Relaxed structures: P-3m1 TiSe2(0001) on P63/mmc MoSe2(0001)

12 cells of TiSe2(0001) on 13 of MoSe2(0001), with [01-10] along [7-5-20]; the film is strained by −2.9% and −2.9% in the plane and +2.2% along its normal. The learned potential PET-MAD placed the film on the substrate, for up to three pairs of terminations. DFT then relaxed up to 6 Å on each side of the interface, with the rest of the substrate held and the rest of the film rigid, and the same atoms of each slab alone.

The strained slab of P-3m1 TiSe2(0001) alone (48 Se and 24 Ti atoms), relaxed in r2SCAN+rVV10:
72
Lattice="-3.31 11.466 0 -8.2749 -8.5995 0 0 0 22.4" pbc="T T F"
Se -5.863 -5.436 6.568
Se -8.344 -3.052 6.567
Se -5.034 -2.089 6.568
Se -1.724 -1.14 6.567
Se -7.522 0.293 6.568
Se -4.209 1.253 6.568
Se -0.902 2.205 6.568
Se -9.999 2.689 6.568
Se -6.69 3.637 6.567
Se -3.38 4.599 6.568
Se -5.866 6.982 6.568
Se -2.553 7.942 6.568
Ti -7.787 -4.937 8.134
Ti -4.478 -3.997 8.134
Ti -6.962 -1.597 8.133
Ti -3.659 -0.651 8.134
Ti -0.34 0.311 8.132
Ti -9.439 0.78 8.137
Ti -6.128 1.753 8.133
Ti -2.818 2.691 8.137
Ti -8.624 4.126 8.134
Ti -5.308 5.091 8.133
Ti -2.005 6.038 8.131
Ti -4.477 8.44 8.134
Se -7.243 -6.872 9.689
Se -6.419 -3.527 9.689
Se -3.106 -2.568 9.689
Se -8.898 -1.133 9.689
Se -5.588 -0.184 9.689
Se -2.278 0.778 9.689
Se -8.071 2.209 9.689
Se -4.764 3.161 9.69
Se -1.451 4.121 9.689
Se -7.242 5.556 9.689
Se -3.932 6.505 9.689
Se -3.109 9.85 9.689
Se -5.863 -5.43 12.676
Se -8.345 -3.042 12.676
Se -5.035 -2.086 12.676
Se -1.725 -1.131 12.676
Se -7.518 0.303 12.676
Se -4.208 1.258 12.676
Se -0.898 2.214 12.676
Se -10 2.692 12.676
Se -6.69 3.647 12.676
Se -3.38 4.603 12.676
Se -5.863 6.991 12.676
Se -2.553 7.947 12.676
Ti -7.796 -4.964 14.234
Ti -4.486 -4.009 14.234
Ti -6.968 -1.62 14.234
Ti -3.659 -0.665 14.234
Ti -0.349 0.291 14.234
Ti -9.451 0.768 14.234
Ti -6.141 1.724 14.234
Ti -2.831 2.68 14.234
Ti -8.624 4.113 14.234
Ti -5.314 5.068 14.234
Ti -2.004 6.024 14.234
Ti -4.486 8.413 14.234
Se -7.241 -6.865 15.791
Se -6.413 -3.52 15.791
Se -3.103 -2.565 15.791
Se -8.896 -1.132 15.791
Se -5.586 -0.176 15.791
Se -2.276 0.779 15.791
Se -8.068 2.213 15.791
Se -4.758 3.168 15.791
Se -1.448 4.124 15.791
Se -7.241 5.557 15.791
Se -3.931 6.512 15.791
Se -3.103 9.857 15.791
